Relaxed structures: F-43m SiGe(110) on P-4m2 AlGaAs2(100) [zincblende (110)]

1 cell of SiGe(110) on 1 of AlGaAs2(100), with [1-10] along [010]; the film is strained by +2.6% and +2.2% in the plane and −1.2% along its normal. The learned potential PET-MAD placed the film on the substrate, for up to three pairs of terminations. DFT then relaxed up to 6 Å on each side of the interface, with the rest of the substrate held and the rest of the film rigid, and the same atoms of each slab alone.

The interface (Al6As12Ga6Ge12H2Si12), relaxed in r2SCAN+rVV10:
50
Lattice="3.9959 0 0 0 5.6719 0 0 0 60.48" pbc="T T F"
As 1.995 4.082 6.922
Ga 3.993 5.254 7.614
Al 1.998 2.846 9.053
As 3.994 1.431 9.171
As 2.001 4.216 11.126
Ga 0.004 5.653 11.169
As 0 1.421 13.147
Al 1.998 2.836 13.147
Ga 0 0 15.145
As 1.998 4.251 15.145
As 0 1.421 17.143
Al 1.998 2.836 17.143
Ga 0 0 19.141
As 1.998 4.251 19.141
As 0 1.421 21.139
Al 1.998 2.836 21.139
Ga 0 0 23.137
As 1.998 4.251 23.137
As 0 1.417 25.14
Al 1.998 2.831 25.127
As 1.999 4.245 27.116
Ga 0.001 5.663 27.138
As 0.001 1.441 29.134
Al 1.999 2.894 29.159
Si 0.001 0.13 31.139
Ge 1.998 4.425 31.097
Ge 3.995 1.634 33.029
Si 1.998 3.03 33.049
Si 3.995 0.186 34.969
Ge 1.997 4.457 34.985
Ge 3.995 1.622 36.916
Si 1.998 3.018 36.916
Si 0 0.182 38.847
Ge 1.997 4.458 38.847
Ge 3.995 1.622 40.778
Si 1.998 3.018 40.778
Si 0 0.182 42.709
Ge 1.997 4.458 42.709
Ge 3.995 1.622 44.64
Si 1.998 3.018 44.64
Si 0 0.182 46.571
Ge 1.997 4.458 46.571
Ge 0.004 1.622 48.499
Si 2.001 3.02 48.504
Si 0.008 0.177 50.43
Ge 2.006 4.466 50.427
Ge 0.008 1.66 52.3
Si 2.007 2.997 52.315
H 0.009 0.821 53.59
H 2.007 3.82 53.563

The strained slab of F-43m SiGe(110) alone (Ge12H2Si12), relaxed in r2SCAN+rVV10:
26
Lattice="3.9959 0 0 0 5.6719 0 0 0 35.84" pbc="T T F"
Ge 1.996 4.326 6.605
Si 3.995 5.481 7.326
Ge 3.995 1.697 8.72
Si 1.998 3.057 8.69
Si 3.994 0.173 10.651
Ge 1.996 4.446 10.654
Ge 3.991 1.62 12.597
Si 1.994 3.015 12.598
Si 3.992 0.179 14.528
Ge 1.994 4.455 14.528
Ge 3.991 1.62 16.459
Si 1.994 3.015 16.459
Si 3.992 0.179 18.39
Ge 1.994 4.455 18.39
Ge 3.991 1.62 20.321
Si 1.994 3.015 20.321
Si 3.992 0.179 22.252
Ge 1.994 4.455 22.252
Ge 0 1.619 24.18
Si 1.998 3.017 24.185
Si 0.004 0.174 26.111
Ge 2.002 4.463 26.108
Ge 0.004 1.657 27.981
Si 2.003 2.994 27.996
H 2.004 3.817 29.244
H 0.005 0.818 29.271

The interface (Al6As12Ga6Ge12H2Si12), relaxed in r2SCAN+rVV10:
50
Lattice="3.9959 0 0 0 5.6719 0 0 0 60.48" pbc="T T F"
As 3.987 1.241 6.928
Al 1.989 2.427 7.585
Ga 0 0.022 9.075
As 1.997 4.26 9.167
As 3.993 1.405 11.142
Al 1.996 2.828 11.167
Ga 0 0 13.153
As 1.998 4.251 13.153
As 0 1.421 15.151
Al 1.998 2.836 15.151
Ga 0 0 17.149
As 1.998 4.251 17.149
As 0 1.421 19.146
Al 1.998 2.836 19.146
Ga 0 0 21.145
As 1.998 4.251 21.145
As 0 1.421 23.142
Al 1.998 2.836 23.142
As 1.999 4.251 25.146
Ga 0.001 5.669 25.131
As 0 1.41 27.123
Al 1.998 2.824 27.14
As 1.998 4.286 29.132
Ga 0 0.075 29.18
Ge 3.994 1.588 31.096
Si 1.996 2.968 31.121
Si 3.992 0.18 33.041
Ge 1.994 4.457 33.022
Ge 3.992 1.61 34.975
Si 1.994 3.01 34.963
Si 3.993 0.172 36.908
Ge 1.995 4.449 36.908
Ge 3.993 1.613 38.839
Si 1.995 3.008 38.839
Si 3.993 0.172 40.77
Ge 1.995 4.449 40.77
Ge 3.993 1.613 42.701
Si 1.995 3.008 42.701
Si 3.993 0.172 44.632
Ge 1.995 4.449 44.632
Ge 3.993 1.613 46.563
Si 1.995 3.008 46.563
Si 0.001 0.174 48.495
Ge 2 4.448 48.491
Ge 0.005 1.621 50.419
Si 2.003 3.003 50.422
Si 0.006 0.152 52.307
Ge 2.004 4.487 52.292
H 0.007 0.974 53.555
H 2.005 3.647 53.582
